Relaxed point defects in Al2Si2O7 (P-31m)

Each is one defect in a periodic cell, named by the atoms that it adds and removes. Nearby atoms may have rearranged, and its site needn't be the most stable one. Unless it was free, the lattice is the bulk crystal's, which may come from another functional.

One interstitial F atom (Al16FO56Si16, charge -1), loosely relaxed in r2SCAN:
89
Lattice="0 -8.1385 -6.42 0 -8.1385 6.42 -9.3975 0 -6.42" pbc="T T T"
F -6.283 -8.095 -10.063
Si -4.617 -8.144 -8.059
O -8.612 -12.193 -7.481
O -6.275 -10.864 -7.479
O -8.624 -9.476 -7.483
O -6.183 -8.141 -7.471
O -1.549 -8.137 -7.455
O -8.623 -6.8 -7.485
O -6.276 -5.411 -7.479
O -8.611 -4.082 -7.482
O -3.917 -9.5 -7.404
O -3.919 -6.779 -7.42
Al -7.038 -6.79 -6.452
Al -4.702 -10.853 -6.405
Al -7.037 -9.489 -6.449
Al -2.353 -9.499 -6.404
Al -2.355 -6.777 -6.408
Al -4.702 -5.423 -6.412
O -7.837 -13.543 -5.395
O -5.512 -12.202 -5.384
O -7.83 -10.861 -5.392
O -3.125 -10.872 -5.355
O -5.489 -9.486 -5.359
O -0.783 -9.489 -5.375
O -7.854 -8.139 -5.399
O -3.15 -8.137 -5.352
O -5.487 -6.792 -5.365
O -0.784 -6.788 -5.376
O -7.829 -5.417 -5.392
O -3.128 -5.405 -5.359
O -5.512 -4.075 -5.382
O -7.839 -2.735 -5.395
Si -7.06 -12.207 -4.824
Si -2.349 -12.216 -4.805
Si -4.711 -8.139 -4.806
Si -0.009 -8.138 -4.825
Si -7.062 -4.07 -4.824
Si -2.351 -4.062 -4.805
O -7.07 -12.214 -3.226
O -2.34 -12.214 -3.206
O -9.394 -8.137 -3.221
O -4.72 -8.14 -3.214
O -0.019 -8.138 -3.228
O -7.075 -4.058 -3.226
O -2.341 -4.067 -3.207
Si -7.06 -12.216 -1.628
Si -2.358 -12.198 -1.608
Si -4.7 -8.137 -1.61
Si -0.011 -8.138 -1.63
Si -7.062 -4.057 -1.628
Si -2.356 -4.077 -1.609
O -6.288 -10.877 -1.067
O -8.638 -9.497 -1.082
O -3.931 -9.502 -1.097
O -6.26 -8.138 -1.068
O -8.637 -6.778 -1.082
O -3.927 -6.771 -1.107
O -6.289 -5.397 -1.072
O -1.583 -13.54 -1.04
O -3.906 -12.208 -1.046
O -1.59 -10.855 -1.042
O -1.551 -8.137 -1.05
O -1.589 -5.419 -1.042
O -3.905 -4.065 -1.047
O -1.582 -2.735 -1.041
Al -0.006 -13.56 -0.015
Al -4.708 -10.838 -0.009
Al -0.018 -10.836 -0.009
Al -7.047 -9.496 -0.016
Al -2.399 -9.465 0.028
Al -7.044 -6.778 -0.016
Al -2.398 -6.809 0.024
Al -4.706 -5.435 -0.019
Al -0.016 -5.441 -0.01
Al -0.005 -2.717 -0.016
O -7.91 -8.139 0.943
O -0.803 -12.202 1.044
O -3.134 -10.873 1.047
O -5.482 -9.515 1.006
O -0.785 -9.477 1.046
O -3.25 -8.135 0.972
O -5.47 -6.759 0.988
O -0.784 -6.8 1.044
O -3.132 -5.402 1.043
O -0.8 -4.075 1.045
Si -0.005 -8.138 1.602
Si -4.88 -8.135 1.79
O -4.091 -8.171 3.255
Si -0.006 -8.137 4.798

One interstitial F atom (Al16FO56Si16, atomic moments summing to 0.8 μB), loosely relaxed in r2SCAN:
89
Lattice="0 -8.1385 -6.42 0 -8.1385 6.42 -9.3975 0 -6.42" pbc="T T T"
F -6.762 -8.148 -9.883
O -9.393 -8.137 -9.683
Si -9.347 -8.137 -8.089
Si -4.62 -8.137 -8.01
O -8.582 -12.199 -7.487
O -6.245 -10.869 -7.464
O -8.579 -9.475 -7.495
O -1.555 -8.137 -7.471
O -8.579 -6.799 -7.496
O -6.246 -5.406 -7.464
O -8.583 -4.074 -7.486
O -3.9 -9.498 -7.431
O -6.162 -8.136 -7.424
O -3.899 -6.776 -7.432
Al -4.682 -10.87 -6.402
Al -9.366 -10.846 -6.45
Al -7.013 -9.493 -6.429
Al -2.344 -9.5 -6.409
Al -7.014 -6.782 -6.428
Al -2.344 -6.774 -6.409
Al -9.367 -5.43 -6.449
Al -4.682 -5.405 -6.402
O -7.843 -13.545 -5.408
O -5.497 -12.224 -5.365
O -7.807 -10.866 -5.388
O -3.112 -10.881 -5.364
O -0.78 -9.493 -5.395
O -7.822 -8.139 -5.388
O -3.137 -8.138 -5.36
O -0.78 -6.783 -5.396
O -7.807 -5.411 -5.386
O -3.112 -5.395 -5.363
O -5.497 -4.052 -5.366
O -7.842 -2.731 -5.408
O -5.456 -9.49 -5.347
O -5.456 -6.787 -5.347
Si -0.017 -8.138 -4.851
Si -7.056 -12.22 -4.819
Si -9.374 -8.139 -4.84
Si -4.685 -8.139 -4.789
Si -7.056 -4.057 -4.819
O -7.048 -12.229 -3.222
O -2.347 -12.228 -3.217
O -4.665 -8.139 -3.189
O -7.046 -4.047 -3.222
O -2.347 -4.048 -3.216
Si -7.029 -12.215 -1.625
Si -2.356 -12.209 -1.622
Si -4.71 -8.137 -1.592
Si -7.029 -4.06 -1.625
Si -2.355 -4.065 -1.622
O -6.261 -10.864 -1.061
O -1.552 -10.871 -1.082
O -8.649 -9.502 -1.12
O -6.264 -8.137 -1.073
O -1.503 -8.137 -1.128
O -8.649 -6.772 -1.122
O -6.261 -5.41 -1.059
O -1.552 -5.403 -1.081
O -1.579 -13.541 -1.046
O -3.893 -12.182 -1.032
O -3.93 -9.457 -0.994
O -3.932 -6.814 -0.997
O -3.892 -4.092 -1.031
O -1.579 -2.733 -1.047
Al -7.089 -9.511 -0.081
Al -2.297 -9.512 -0.068
Al -7.09 -6.765 -0.08
Al -2.299 -6.764 -0.069
Al -0.01 -13.551 -0.029
Al -0.01 -2.724 -0.028
Al -4.699 -10.816 0.059
Al -4.699 -5.459 0.06
O -7.925 -8.138 0.879
O -3.073 -8.139 0.911
O -0.792 -12.189 1.025
O -3.103 -10.848 1.036
O -0.753 -9.474 1.005
O -0.753 -6.804 1.003
O -3.103 -5.43 1.037
O -0.793 -4.088 1.025
O -5.575 -9.482 1.083
O -5.577 -6.798 1.085
Si -2.336 -12.187 1.608
Si -2.336 -4.089 1.608
Si -5.46 -8.141 2.025
O -4.382 -8.137 3.226
O -0.027 -8.138 3.173
Si -0.022 -8.137 4.769
